Relaxed surfaces of MoRu3 (P-6m2)

Miller indices refer to the conventional cell with roughly a = 2.7 Å, c = 8.6 Å. A slab's termination, or an adsorbate's site, needn't be the most stable one. Unless it was free, the lattice is the bulk crystal's, which may come from another functional.

A (0001) slab (2 Mo and 6 Ru atoms), relaxed in LDA with the first 4 atoms held:
8
Lattice="2.6986 0 0 -1.3493 2.3371 0 0 0 29.6935" pbc="T T F"
Mo 0 0 11.594
Ru 0 1.558 13.795
Ru 0 0 15.899
Ru 0 1.558 18.002
Ru 0 0 7.363
Ru 0 1.558 9.379
Mo 0 0 20.264
Ru 0 1.558 22.306

A (10-10) slab (7 Mo and 21 Ru atoms), relaxed in LDA with the first 12 atoms held:
28
Lattice="2.6986 0 0 0 8.6085 0 0 0 29.3813" pbc="T T F"
Mo 0 0 11.964
Ru 0 4.304 11.964
Ru 1.349 2.201 12.743
Ru 1.349 6.408 12.743
Mo 1.349 0 14.301
Ru 1.349 4.304 14.301
Ru 0 2.201 15.08
Ru 0 6.408 15.08
Mo 0 0 16.638
Ru 0 4.304 16.638
Ru 1.349 2.201 17.417
Ru 1.349 6.408 17.417
Mo 0 0 7.306
Ru 0 4.304 7.447
Ru 1.349 2.158 8.088
Ru 1.349 6.45 8.088
Mo 1.349 0 9.597
Ru 1.349 4.304 9.621
Ru 0 2.183 10.39
Ru 0 6.425 10.39
Mo 1.349 0 19
Ru 1.349 4.304 18.985
Ru 0 2.166 19.778
Ru 0 6.442 19.778
Ru 0 4.304 21.263
Mo 0 0 21.382
Ru 1.349 2.224 21.994
Ru 1.349 6.384 21.994

A (10-12) slab (7 Mo and 21 Ru atoms), relaxed in LDA with the first 12 atoms held:
28
Lattice="2.6986 0 0 0 9.7956 0 0 0 27.2685" pbc="T T F"
Ru 1.349 3.029 11.398
Ru 0 8.012 11.444
Ru 1.349 0.437 11.763
Mo 0 5.335 11.763
Ru 0 1.914 13.452
Ru 1.349 6.897 13.498
Mo 1.349 4.22 13.817
Ru 0 9.118 13.817
Ru 1.349 0.799 15.505
Ru 0 5.782 15.552
Mo 0 3.105 15.871
Ru 1.349 8.002 15.871
Ru 0 0.454 7.447
Ru 1.349 5.336 7.417
Mo 0 7.624 7.581
Ru 1.349 2.655 7.732
Ru 0 4.175 9.367
Ru 1.349 9.123 9.375
Mo 1.349 6.473 9.639
Ru 0 1.555 9.688
Ru 1.349 4.657 17.634
Ru 0 9.498 17.626
Mo 1.349 1.962 17.923
Ru 0 6.871 17.932
Ru 1.349 8.384 19.545
Ru 0 3.513 19.59
Ru 1.349 5.745 19.876
Mo 0 0.844 19.972

A (20-21) slab (9 Mo and 27 Ru atoms), relaxed in LDA with the first 14 atoms held:
36
Lattice="2.6986 0 0 1.3493 17.3749 0 0 0 24.9112" pbc="T T F"
Ru 2.699 1.762 10.674
Mo 1.349 8.216 10.764
Ru 2.699 5.93 11.24
Ru 1.349 12.481 11.343
Ru 2.699 10.292 11.832
Mo 1.349 16.746 11.922
Ru 2.699 14.461 12.398
Ru 2.699 3.636 12.501
Ru 1.349 1.447 12.99
Mo 2.699 7.902 13.08
Ru 1.349 5.616 13.555
Ru 2.699 12.167 13.658
Ru 1.349 9.978 14.147
Mo 2.699 16.432 14.237
Mo 0 -0.002 7.342
Ru 2.699 15.177 7.882
Ru 2.699 4.242 8.024
Ru 1.35 2.032 8.395
Mo 2.699 8.526 8.494
Ru 1.35 6.276 8.963
Ru 2.699 12.771 9.095
Ru 1.349 10.577 9.532
Mo 2.699 17.023 9.579
Ru 1.349 14.778 10.107
Ru 1.349 3.938 10.182
Ru 1.349 14.202 14.741
Ru 1.35 3.317 14.808
Ru 2.699 1.113 15.308
Mo 1.349 7.589 15.453
Ru 2.699 5.304 15.793
Ru 1.349 11.875 15.921
Ru 2.699 9.704 16.345
Mo 1.349 16.095 16.598
Ru 2.699 13.831 16.933
Ru 2.698 2.972 17.002
Ru 1.349 0.84 17.499

A (10-11) slab (7 Mo and 21 Ru atoms), relaxed in LDA with the first 12 atoms held:
28
Lattice="2.6986 0 0 1.3493 8.9201 0 0 0 29.4409" pbc="T T F"
Mo 1.349 7.695 11.801
Ru 2.699 5.368 11.976
Ru 2.699 2.929 12.929
Ru 1.349 0.695 13.129
Mo 2.699 7.083 14.056
Ru 1.349 4.755 14.231
Ru 1.349 2.317 15.184
Ru 2.699 0.083 15.385
Mo 1.349 6.471 16.312
Ru 2.699 4.143 16.487
Ru 2.699 1.705 17.439
Ru 2.699 8.391 17.64
Mo 1.35 8.915 7.333
Ru 2.699 6.663 7.581
Ru 2.699 4.123 8.477
Ru 1.35 1.899 8.614
Mo 2.699 8.274 9.505
Ru 1.35 5.987 9.74
Ru 1.349 3.546 10.656
Ru 2.699 1.301 10.839
Mo 2.699 5.835 18.598
Ru 1.349 3.554 18.785
Ru 1.35 1.084 19.688
Ru 1.349 7.755 19.901
Ru 2.699 2.913 20.94
Mo 1.351 5.209 20.91
Ru 2.698 0.465 21.83
Ru 2.698 7.208 22.028
